Relaxed crystal structures

BaPb2Si3O9 (C2/c), relaxed in r2SCAN:
{"group": "C2/c", "cell": {"a": 12.725, "b": 7.14, "c": 11.306, "beta": 111.94}, "sites": [["Pb", "8f", 0.0912, 0.2349, 0.5007], ["Ba", "4c", 0.25, 0.25, 0], ["Si", "8f", 0.1202, 0.4545, 0.2473], ["Si", "4e", 0, 0.8312, 0.25], ["O", "8f", 0.1274, 0.4062, 0.1135], ["O", "8f", 0.2172, 0.3965, 0.3816], ["O", "8f", 0.1038, 0.687, 0.2527], ["O", "4e", 0, 0.366, 0.25], ["O", "8f", 0.0421, 0.9396, 0.3837]]}

Tl2HfSi3O9 (P63/m), relaxed in r2SCAN:
{"group": "P6_3/m", "cell": {"a": 7.011, "c": 10.2}, "sites": [["Tl", "4f", "1/3", "2/3", 0.0603], ["Hf", "2b", 0, 0, 0], ["Si", "6h", 0.3871, 0.2556, 0.25], ["O", "6h", 0.4909, 0.0908, 0.25], ["O", "12i", 0.254, 0.2276, 0.1169]]}

Tl2TiSi3O9 (P63/m), relaxed in r2SCAN:
{"group": "P6_3/m", "cell": {"a": 6.872, "c": 9.964}, "sites": [["Tl", "4f", "1/3", "2/3", 0.0593], ["Ti", "2b", 0, 0, 0], ["Si", "6h", 0.379, 0.2467, 0.25], ["O", "6h", 0.4919, 0.0847, 0.25], ["O", "12i", 0.2443, 0.2182, 0.1132]]}

BaSrPbSi3O9 (P-1), relaxed in r2SCAN:
{"group": "P-1", "cell": {"a": 7.248, "b": 9.952, "c": 7.137, "alpha": 67.69, "beta": 106.15, "gamma": 96.81}, "sites": [["Ba", "2i", 0.2548, 0.4937, 0.7573], ["Sr", "2i", 0.4211, 0.852, 0.8793], ["Pb", "2i", 0.118, 0.8412, 0.2277], ["Si", "2i", 0.1215, 0.2104, 0.1839], ["Si", "2i", 0.2437, 0.49, 0.2583], ["Si", "2i", 0.4492, 0.2138, 0.5256], ["O", "2i", 0.2358, 0.2192, 0.0154], ["O", "2i", -0.0824, 0.1305, 0.1315], ["O", "2i", 0.0872, 0.3759, 0.1728], ["O", "2i", 0.3697, 0.5748, 0.096], ["O", "2i", 0.1288, 0.5902, 0.3203], ["O", "2i", 0.372, 0.3753, 0.4856], ["O", "2i", 0.6154, 0.2363, 0.4063], ["O", "2i", 0.5354, 0.1216, 0.7717], ["O", "2i", 0.2584, 0.1299, 0.4248]]}

TlBaYSi3O9 (P-1), relaxed in r2SCAN:
{"group": "P-1", "cell": {"a": 7.001, "b": 9.891, "c": 6.949, "alpha": 66.86, "beta": 102.29, "gamma": 97.79}, "sites": [["Ba", "2i", 0.2445, 0.5065, 0.7508], ["Y", "2i", 0.4333, 0.8412, 0.9184], ["Tl", "2i", 0.0617, 0.8579, 0.2767], ["Si", "2i", 0.1057, 0.2109, 0.1808], ["Si", "2i", 0.255, 0.4903, 0.2649], ["Si", "2i", 0.4285, 0.1947, 0.5207], ["O", "2i", 0.2449, 0.2092, 0.0233], ["O", "2i", -0.1121, 0.1449, 0.1325], ["O", "2i", 0.1008, 0.3838, 0.1592], ["O", "2i", 0.3895, 0.5929, 0.0936], ["O", "2i", 0.1328, 0.5771, 0.3421], ["O", "2i", 0.3896, 0.3685, 0.4752], ["O", "2i", 0.588, 0.2019, 0.3798], ["O", "2i", 0.4893, 0.1005, 0.7733], ["O", "2i", 0.2153, 0.1273, 0.4297]]}

TlBaLaSi3O9 (P-1), relaxed in r2SCAN:
{"group": "P-1", "cell": {"a": 7.163, "b": 10.226, "c": 7.106, "alpha": 64.27, "beta": 103.45, "gamma": 95.16}, "sites": [["Ba", "2i", 0.2475, 0.4972, 0.7553], ["La", "2i", 0.395, 0.8579, 0.8675], ["Tl", "2i", 0.0485, 0.8457, 0.2458], ["Si", "2i", 0.1433, 0.2097, 0.2136], ["Si", "2i", 0.2511, 0.4917, 0.2616], ["Si", "2i", 0.468, 0.2109, 0.5422], ["O", "2i", 0.2714, 0.2162, 0.0505], ["O", "2i", -0.0601, 0.1354, 0.1831], ["O", "2i", 0.1118, 0.3786, 0.1787], ["O", "2i", 0.3706, 0.5906, 0.0831], ["O", "2i", 0.1243, 0.5757, 0.3319], ["O", "2i", 0.3976, 0.376, 0.4832], ["O", "2i", 0.6287, 0.2233, 0.4103], ["O", "2i", 0.5344, 0.1137, 0.7955], ["O", "2i", 0.2758, 0.1281, 0.4623]]}

TlPbLaSi3O9 (P-1), relaxed in r2SCAN:
{"group": "P-1", "cell": {"a": 7.112, "b": 10.962, "c": 6.928, "alpha": 61.72, "beta": 108.11, "gamma": 99.86}, "sites": [["Pb", "2i", 0.2292, 0.5181, 0.7344], ["La", "2i", 0.4466, 0.8069, 1.0042], ["Tl", "2i", 0.0403, 0.8796, 0.3362], ["Si", "2i", 0.1078, 0.228, 0.1295], ["Si", "2i", 0.2764, 0.4377, 0.3116], ["Si", "2i", 0.4565, 0.1607, 0.5115], ["O", "2i", 0.2235, 0.2683, -0.0615], ["O", "2i", -0.1077, 0.1607, 0.0816], ["O", "2i", 0.1098, 0.3685, 0.1598], ["O", "2i", 0.4173, 0.5505, 0.1642], ["O", "2i", 0.1549, 0.4964, 0.4073], ["O", "2i", 0.4134, 0.3035, 0.5204], ["O", "2i", 0.6099, 0.1953, 0.3634], ["O", "2i", 0.5251, 0.0537, 0.7761], ["O", "2i", 0.2386, 0.1161, 0.3813]]}

TlBaLaSi3O9 (Cc), relaxed in r2SCAN:
{"group": "Cc", "cell": {"a": 12.782, "b": 7.267, "c": 11.294, "beta": 111.75}, "sites": [["Tl", "4a", 0.0879, 0.2242, 0.4991], ["La", "4a", -0.0963, 0.2399, -0.0112], ["Ba", "4a", 0.2394, 0.2521, -0.009], ["Si", "4a", 0.1123, 0.4593, 0.2393], ["Si", "4a", -0.1241, 0.4618, 0.2474], ["Si", "4a", -0.0098, 0.8297, 0.2433], ["O", "4a", 0.0959, 0.3839, 0.1002], ["O", "4a", -0.1515, 0.4414, 0.3735], ["O", "4a", 0.2274, 0.4174, 0.3581], ["O", "4a", -0.2021, 0.3929, 0.1072], ["O", "4a", 0.0921, 0.6882, 0.2399], ["O", "4a", -0.1156, 0.6904, 0.2343], ["O", "4a", 0.0019, 0.3795, 0.2671], ["O", "4a", 0.0295, 0.906, 0.3864], ["O", "4a", -0.0544, 0.9632, 0.122]]}

TlBaLaSi3O9 (P-1), relaxed in r2SCAN:
{"group": "P-1", "cell": {"a": 6.945, "b": 10.75, "c": 6.956, "alpha": 66.35, "beta": 103.55, "gamma": 90.88}, "sites": [["La", "2i", 0.2577, 0.5013, 0.7575], ["Ba", "2i", 0.3829, 0.8872, 0.8182], ["Tl", "2i", 0.0193, 0.8423, 0.223], ["Si", "2i", 0.1531, 0.2304, 0.2025], ["Si", "2i", 0.2355, 0.4764, 0.2837], ["Si", "2i", 0.4973, 0.2265, 0.5535], ["O", "2i", 0.2738, 0.2748, 0.0162], ["O", "2i", -0.0218, 0.1395, 0.1726], ["O", "2i", 0.0755, 0.3744, 0.2138], ["O", "2i", 0.3648, 0.539, 0.1088], ["O", "2i", 0.1059, 0.5721, 0.341], ["O", "2i", 0.3819, 0.3712, 0.5239], ["O", "2i", 0.6593, 0.2692, 0.4111], ["O", "2i", 0.5815, 0.1218, 0.7977], ["O", "2i", 0.3219, 0.1516, 0.4386]]}
